Relaxed crystal structures

SrO2 (P21/m), no spin, relaxed in r2SCAN:
{"group": "P2_1/m", "cell": {"a": 8.233, "b": 4.962, "c": 4.289, "beta": 99.86}, "sites": [["Sr", "2e", 0.1182, 0.25, 0.2115], ["Sr", "2e", 0.6325, 0.25, 0.2835], ["O", "2e", 0.3858, 0.25, 0.5704], ["O", "2e", 0.3601, 0.25, 0.9056], ["O", "2e", 0.8216, 0.25, 0.8798], ["O", "2e", 0.9358, 0.25, 0.6467]]}

Sr3Lu4O9 (R32), relaxed in r2SCAN:
{"group": "R32", "cell": {"a": 5.865, "c": 24.673}, "sites": [["Sr", "3a", 0, 0, 0], ["Sr", "6c", 0, 0, 0.4133], ["Lu", "6c", 0, 0, 0.1558], ["Lu", "6c", 0, 0, 0.2816], ["O", "9d", 0.5832, 0, 0], ["O", "18f", 0.0135, 0.4187, 0.4435]]}
